Relaxed structures: AuAgC4N4

In AuAgC4N4, one Ag atom in 4 was replaced by Cu, Zn or Hg. All runs used one cell of 40 atoms, in which the atoms and the lattice relaxed.

AuAgC4N4 (P2/c), relaxed in r2SCAN:
{"group": "P2/c", "cell": {"a": 6.072, "b": 5.245, "c": 13.073, "beta": 109.3}, "sites": [["Ag", "2e", 0, 0.2646, 0.25], ["Au", "2b", 0.5, 0.5, 0], ["C", "4g", 0.3044, 0.458, 0.0951], ["C", "4g", 0.3366, 0.2042, 0.911], ["N", "4g", 0.1919, 0.4284, 0.1499], ["N", "4g", 0.2475, 0.0266, 0.8629]]}

AuAgC4N4 (P2/c), relaxed in PBEsol (doubtful: it relaxed to a cell whose proportions differ from the given one's by over 8%):
{"group": "P2/c", "cell": {"a": 5.83, "b": 5.495, "c": 13.012, "beta": 108.65}, "sites": [["Ag", "2e", 0, 0.214, 0.25], ["Au", "2b", 0.5, 0.5, 0], ["C", "4g", 0.3021, 0.4344, 0.096], ["C", "4g", 0.3448, 0.2163, 0.9099], ["N", "4g", 0.1859, 0.3893, 0.1512], ["N", "4g", 0.2536, 0.0478, 0.8595]]}

Cu substituting for Ag in AuAgC4N4 (P2/c), 1 in 4, relaxed in r2SCAN:
{"group": "C2", "cell": {"a": 11.71, "b": 10.632, "c": 12.394, "beta": 97.45}, "sites": [["Ag", "2b", 0, 0.743, 0.5], ["Ag", "4c", 0.2377, 0.4997, 0.9881], ["Au", "4c", 0.1175, 0.1242, 0.2464], ["Au", "4c", 0.1432, 0.6216, 0.268], ["C", "4c", 0.0045, 0.5955, 0.8292], ["C", "4c", 0.0296, 0.098, 0.8514], ["C", "4c", 0.0824, 0.9762, 0.3352], ["C", "4c", 0.1018, 0.4771, 0.3587], ["C", "4c", 0.1529, 0.273, 0.1586], ["C", "4c", 0.1788, 0.7658, 0.1751], ["C", "4c", 0.2084, 0.1547, 0.637], ["C", "4c", 0.2352, 0.649, 0.6562], ["Cu", "2b", 0, 0.2761, 0.5], ["N", "4c", 0.0642, 0.8882, 0.3846], ["N", "4c", 0.0711, 0.3929, 0.4064], ["N", "4c", 0.0896, 0.5805, 0.8857], ["N", "4c", 0.1142, 0.0808, 0.9083], ["N", "4c", 0.1238, 0.1854, 0.5851], ["N", "4c", 0.15, 0.664, 0.5997], ["N", "4c", 0.1724, 0.3616, 0.1104], ["N", "4c", 0.1968, 0.8522, 0.1237]]}

Cu substituting for Ag in AuAgC4N4 (P2/c), 1 in 4, relaxed in PBEsol:
{"group": "C2", "cell": {"a": 11.427, "b": 10.91, "c": 12.468, "beta": 98.12}, "sites": [["Ag", "2b", 0, 0.7686, 0.5], ["Ag", "4c", 0.2427, 0.4787, 0.9861], ["Au", "4c", 0.12, 0.1257, 0.2445], ["Au", "4c", 0.139, 0.621, 0.2689], ["C", "4c", 0.0095, 0.586, 0.8293], ["C", "4c", 0.0282, 0.0905, 0.854], ["C", "4c", 0.0876, 0.9841, 0.3358], ["C", "4c", 0.1009, 0.4806, 0.3597], ["C", "4c", 0.1523, 0.2685, 0.1544], ["C", "4c", 0.1716, 0.7602, 0.1752], ["C", "4c", 0.2116, 0.1618, 0.6355], ["C", "4c", 0.232, 0.6604, 0.6567], ["Cu", "2b", 0, 0.2858, 0.5], ["N", "4c", 0.0684, 0.9005, 0.3881], ["N", "4c", 0.0703, 0.3982, 0.408], ["N", "4c", 0.0964, 0.5643, 0.8863], ["N", "4c", 0.1143, 0.0669, 0.9114], ["N", "4c", 0.1253, 0.1964, 0.5836], ["N", "4c", 0.1457, 0.6828, 0.5992], ["N", "4c", 0.172, 0.3532, 0.1036], ["N", "4c", 0.1903, 0.843, 0.1218]]}

Zn substituting for Ag in AuAgC4N4 (P2/c), 1 in 4, relaxed in r2SCAN:
{"group": "C2", "cell": {"a": 11.794, "b": 10.691, "c": 12.354, "beta": 97.86}, "sites": [["Ag", "2b", 0, 0.7417, 0.5], ["Ag", "4c", 0.2289, 0.5056, 0.997], ["Au", "4c", 0.1231, 0.112, 0.2421], ["Au", "4c", 0.148, 0.6278, 0.2617], ["C", "4c", 0.0046, 0.6084, 0.8321], ["C", "4c", 0.0266, 0.0869, 0.8514], ["C", "4c", 0.0888, 0.9683, 0.3353], ["C", "4c", 0.1106, 0.4749, 0.348], ["C", "4c", 0.1545, 0.2601, 0.1529], ["C", "4c", 0.1866, 0.7697, 0.1658], ["C", "4c", 0.208, 0.1695, 0.635], ["C", "4c", 0.2295, 0.6381, 0.6607], ["N", "4c", 0.0703, 0.8841, 0.3887], ["N", "4c", 0.0746, 0.4003, 0.402], ["N", "4c", 0.0876, 0.5896, 0.8911], ["N", "4c", 0.1144, 0.0717, 0.9034], ["N", "4c", 0.121, 0.1975, 0.5863], ["N", "4c", 0.146, 0.6543, 0.6018], ["N", "4c", 0.1703, 0.3497, 0.1051], ["N", "4c", 0.2019, 0.8636, 0.1233], ["Zn", "2b", 0, 0.2941, 0.5]]}

Zn substituting for Ag in AuAgC4N4 (P2/c), 1 in 4, relaxed in PBEsol:
{"group": "C2", "cell": {"a": 11.426, "b": 10.99, "c": 12.423, "beta": 97.98}, "sites": [["Ag", "2b", 0, 0.7683, 0.5], ["Ag", "4c", 0.2365, 0.4835, 0.9913], ["Au", "4c", 0.1257, 0.116, 0.2406], ["Au", "4c", 0.1428, 0.6257, 0.2641], ["C", "4c", 0.0098, 0.596, 0.8312], ["C", "4c", 0.0252, 0.0822, 0.854], ["C", "4c", 0.0945, 0.9764, 0.3341], ["C", "4c", 0.109, 0.4789, 0.3504], ["C", "4c", 0.1538, 0.2601, 0.1512], ["C", "4c", 0.1789, 0.7612, 0.1672], ["C", "4c", 0.213, 0.1744, 0.6344], ["C", "4c", 0.2263, 0.6523, 0.6611], ["N", "4c", 0.0748, 0.8959, 0.3894], ["N", "4c", 0.0749, 0.4033, 0.4037], ["N", "4c", 0.0943, 0.5708, 0.8903], ["N", "4c", 0.1149, 0.0614, 0.9069], ["N", "4c", 0.1236, 0.2049, 0.5856], ["N", "4c", 0.142, 0.6768, 0.6016], ["N", "4c", 0.17, 0.3472, 0.1025], ["N", "4c", 0.1954, 0.8496, 0.1201], ["Zn", "2b", 0, 0.2982, 0.5]]}

Hg substituting for Ag in AuAgC4N4 (P2/c), 1 in 4, spin-polarized, relaxed in r2SCAN:
{"group": "C2", "cell": {"a": 11.821, "b": 10.784, "c": 12.559, "beta": 94.78}, "sites": [["Ag", "2b", 0, 0.7395, 0.5], ["Ag", "4c", 0.2352, 0.996, 0.9917], ["Au", "4c", 0.1044, 0.6251, 0.2388], ["Au", "4c", 0.1269, 0.1232, 0.2557], ["C", "4c", 0.0157, 0.103, 0.8393], ["C", "4c", 0.0387, 0.5801, 0.8484], ["C", "4c", 0.0842, 0.484, 0.3387], ["C", "4c", 0.0848, 0.9747, 0.3386], ["C", "4c", 0.1274, 0.7664, 0.1406], ["C", "4c", 0.1681, 0.2709, 0.1714], ["C", "4c", 0.2301, 0.6447, 0.6493], ["C", "4c", 0.2462, 0.6782, 0.3236], ["Hg", "2b", 0, 0.2255, 0.5], ["N", "4c", 0.0606, 0.8859, 0.3828], ["N", "4c", 0.0745, 0.4001, 0.3943], ["N", "4c", 0.0983, 0.0892, 0.8935], ["N", "4c", 0.1216, 0.5581, 0.8999], ["N", "4c", 0.1432, 0.8513, 0.0879], ["N", "4c", 0.1479, 0.661, 0.595], ["N", "4c", 0.1735, 0.2179, 0.63], ["N", "4c", 0.1911, 0.358, 0.1244]]}

Hg substituting for Ag in AuAgC4N4 (P2/c), 1 in 4, spin-polarized, relaxed in PBEsol:
{"group": "C2", "cell": {"a": 11.871, "b": 11.004, "c": 12.34, "beta": 96.32}, "sites": [["Ag", "2b", 0, 0.7628, 0.5], ["Ag", "4c", 0.2375, 0.9856, 0.988], ["Au", "4c", 0.1024, 0.6274, 0.2357], ["Au", "4c", 0.1285, 0.1275, 0.2576], ["C", "4c", 0.0146, 0.0964, 0.8377], ["C", "4c", 0.0416, 0.5988, 0.8594], ["C", "4c", 0.0664, 0.4873, 0.3277], ["C", "4c", 0.0952, 0.9826, 0.3446], ["C", "4c", 0.1408, 0.769, 0.1467], ["C", "4c", 0.1621, 0.2712, 0.1691], ["C", "4c", 0.2268, 0.6575, 0.649], ["C", "4c", 0.2468, 0.6496, 0.3313], ["Hg", "2b", 0, 0.2388, 0.5], ["N", "4c", 0.0473, 0.4045, 0.3809], ["N", "4c", 0.0742, 0.8951, 0.391], ["N", "4c", 0.0979, 0.074, 0.8923], ["N", "4c", 0.1251, 0.5761, 0.9136], ["N", "4c", 0.1419, 0.6791, 0.5963], ["N", "4c", 0.1653, 0.8531, 0.0975], ["N", "4c", 0.1685, 0.1583, 0.6126], ["N", "4c", 0.1841, 0.3562, 0.1198]]}
